Relaxed structures: P6/mmm YSi2(10-10) on P42/nmc ZrO2(001)

4 cells of YSi2(10-10) on 5 of ZrO2(001), with [0001] along [120]; the film is strained by +1.1% and −1.1% in the plane and +0.5% along its normal. The learned potential PET-MAD placed the film on the substrate, for up to three pairs of terminations. DFT then relaxed up to 6 Å on each side of the interface, with the rest of the substrate held and the rest of the film rigid, and the same atoms of each slab alone.

The interface (70 O, 32 Si, 16 Y and 35 Zr atoms), relaxed in r2SCAN+rVV10:
153
Lattice="3.5958 7.1917 0 -7.1917 3.5958 0 0 0 46.08" pbc="T T F"
O -5.412 3.603 7.021
O -1.817 3.603 7.021
O 1.779 3.603 7.021
O -1.817 7.199 7.021
O 1.779 7.199 7.021
Zr -1.815 1.804 7.968
Zr -5.41 5.4 7.968
Zr -1.815 5.4 7.968
Zr 1.781 5.4 7.968
Zr -1.815 8.995 7.968
O -3.612 1.808 8.906
O -0.016 1.808 8.906
O -3.612 5.404 8.906
O -0.016 5.404 8.906
O -3.612 9 8.906
O -5.41 3.605 9.638
O -1.815 3.605 9.638
O 1.781 3.605 9.638
O -1.815 7.201 9.638
O 1.781 7.201 9.638
Zr -3.615 3.597 10.608
Zr -0.019 3.597 10.608
Zr -3.615 7.193 10.608
Zr -0.019 7.193 10.608
Zr 3.577 7.193 10.608
O -0.006 1.799 11.613
O -3.602 5.395 11.613
O -0.006 5.395 11.613
O -3.602 8.991 11.613
O -0.006 8.991 11.613
O -5.395 3.596 12.218
O -1.799 3.596 12.218
O 1.796 3.596 12.218
O -1.8 7.192 12.218
O 1.796 7.192 12.218
Zr -1.798 1.798 13.227
Zr -5.394 5.394 13.227
Zr -1.798 5.394 13.227
Zr 1.798 5.394 13.227
Zr -1.798 8.99 13.227
O -3.596 1.798 14.268
O 0 1.798 14.268
O -3.596 5.394 14.268
O 0 5.394 14.268
O -3.596 8.99 14.268
O -5.394 3.596 14.787
O -1.798 3.596 14.787
O 1.798 3.596 14.787
O -1.798 7.192 14.787
O 1.798 7.192 14.787
Zr 0 0 15.828
Zr -3.596 3.596 15.828
Zr 0 3.596 15.828
Zr -3.596 7.192 15.828
Zr 0 7.192 15.828
O -3.596 1.798 16.869
O 0 1.798 16.869
O -3.596 5.394 16.869
O 0 5.394 16.869
O -3.596 8.99 16.869
O -5.394 3.596 17.387
O -1.798 3.596 17.387
O 1.798 3.596 17.387
O -1.798 7.192 17.387
O 1.798 7.192 17.387
Zr -1.798 1.798 18.428
Zr -5.394 5.394 18.428
Zr -1.798 5.394 18.428
Zr 1.798 5.394 18.428
Zr -1.798 8.99 18.428
O -0.006 1.779 19.438
O 0.004 5.395 19.432
O -3.6 5.376 19.491
O -3.594 8.974 19.49
O -0.002 8.97 19.484
O -5.391 7.17 19.942
O -5.388 3.568 20.008
O -1.813 3.585 19.982
O -1.81 7.174 19.968
O 1.804 7.167 20.082
Zr -3.588 3.557 21.044
Zr 0.005 3.552 21.005
Zr -3.617 7.16 21.006
Zr -0.042 7.158 21.031
Zr -3.565 10.729 21.072
O 0.109 1.75 21.988
O -0.123 5.361 21.962
O -3.596 5.371 22.116
O -3.591 8.924 22.126
O 0 8.963 22.111
O 1.773 3.622 22.489
O -1.778 7.179 22.544
O -5.41 3.534 22.625
O -1.772 3.476 22.581
O 1.806 7.135 22.835
Zr -1.724 5.323 23.487
Zr -5.471 5.429 23.503
Zr -1.789 8.914 23.643
Zr -2.027 1.759 23.717
Zr 2.034 5.291 23.75
O -0.062 1.958 24.508
O 0.074 5.131 24.482
O -0.169 8.391 24.724
O -3.426 9.441 24.748
O -4.792 6.938 24.964
Si -3.585 4.165 25.35
Si -3.169 6.564 25.477
Si -0.689 1.941 26.17
Si 0.577 5.387 26.159
Y 0.134 8.158 26.964
Y -3.766 9.914 26.956
Y -5.448 6.412 27.366
Si -4.543 3.616 27.513
Y -1.728 4.474 27.557
Si -2.668 7.302 27.686
Si -0.968 1.769 28.564
Si 0.979 5.474 28.561
Si -2.923 2.724 29.536
Si -4.268 8.072 29.507
Si -6.163 4.408 29.566
Si -0.948 6.431 29.622
Y -3.584 5.431 30.83
Y 0.017 3.607 30.856
Y 1.813 7.207 30.917
Y -1.801 9.003 30.886
Si -2.695 2.713 31.953
Si -6.29 4.511 31.953
Si -0.897 6.309 31.953
Si -4.493 8.106 31.953
Si -0.895 1.814 33.147
Si -4.491 3.612 33.147
Si 0.902 5.41 33.147
Si -2.693 7.208 33.147
Y -1.794 4.511 34.255
Y -5.39 6.309 34.255
Y 0.004 8.107 34.255
Y -3.592 9.905 34.255
Si -0.896 1.809 35.458
Si -4.492 3.607 35.458
Si 0.901 5.405 35.458
Si -2.694 7.203 35.458
Si -2.693 2.716 36.675
Si -6.288 4.514 36.675
Si -0.895 6.312 36.675
Si -4.49 8.11 36.675
Y 0.003 3.611 37.858
Y -3.593 5.409 37.858
Y 1.801 7.207 37.858
Y -1.795 9.005 37.858
Si -2.689 2.709 38.951
Si -6.285 4.507 38.951
Si -0.891 6.305 38.951
Si -4.487 8.103 38.951

The strained slab of P6/mmm YSi2(10-10) alone (32 Si and 16 Y atoms), relaxed in r2SCAN+rVV10:
48
Lattice="3.5958 7.1917 0 -7.1917 3.5958 0 0 0 25.92" pbc="T T F"
Si -0.982 1.718 6.591
Si -4.578 3.516 6.591
Si 0.816 5.313 6.591
Si -2.78 7.112 6.59
Y -1.88 4.415 7.698
Y -5.476 6.213 7.698
Y -0.082 8.011 7.698
Y -3.678 9.809 7.698
Si -0.979 1.719 8.849
Si -4.575 3.517 8.849
Si 0.819 5.315 8.849
Si -2.777 7.113 8.849
Si -2.779 2.613 10.075
Si -6.375 4.411 10.075
Si -0.981 6.209 10.075
Si -4.577 8.007 10.075
Y -0.08 3.513 11.277
Y -3.676 5.31 11.277
Y 1.717 7.108 11.277
Y -1.878 8.906 11.277
Si -2.776 2.613 12.363
Si -6.372 4.411 12.363
Si -0.978 6.209 12.363
Si -4.574 8.007 12.363
Si -0.977 1.715 13.557
Si -4.573 3.513 13.557
Si 0.821 5.311 13.557
Si -2.775 7.109 13.557
Y -1.876 4.412 14.665
Y -5.472 6.209 14.665
Y -0.078 8.007 14.665
Y -3.674 9.805 14.665
Si -0.978 1.71 15.868
Si -4.574 3.508 15.868
Si 0.82 5.306 15.868
Si -2.776 7.104 15.868
Si -2.774 2.617 17.085
Si -6.37 4.415 17.085
Si -0.976 6.212 17.085
Si -4.572 8.01 17.085
Y -0.078 3.512 18.268
Y -3.674 5.31 18.268
Y 1.719 7.108 18.268
Y -1.876 8.906 18.268
Si -2.771 2.61 19.361
Si -6.367 4.408 19.361
Si -0.973 6.206 19.361
Si -4.569 8.004 19.361
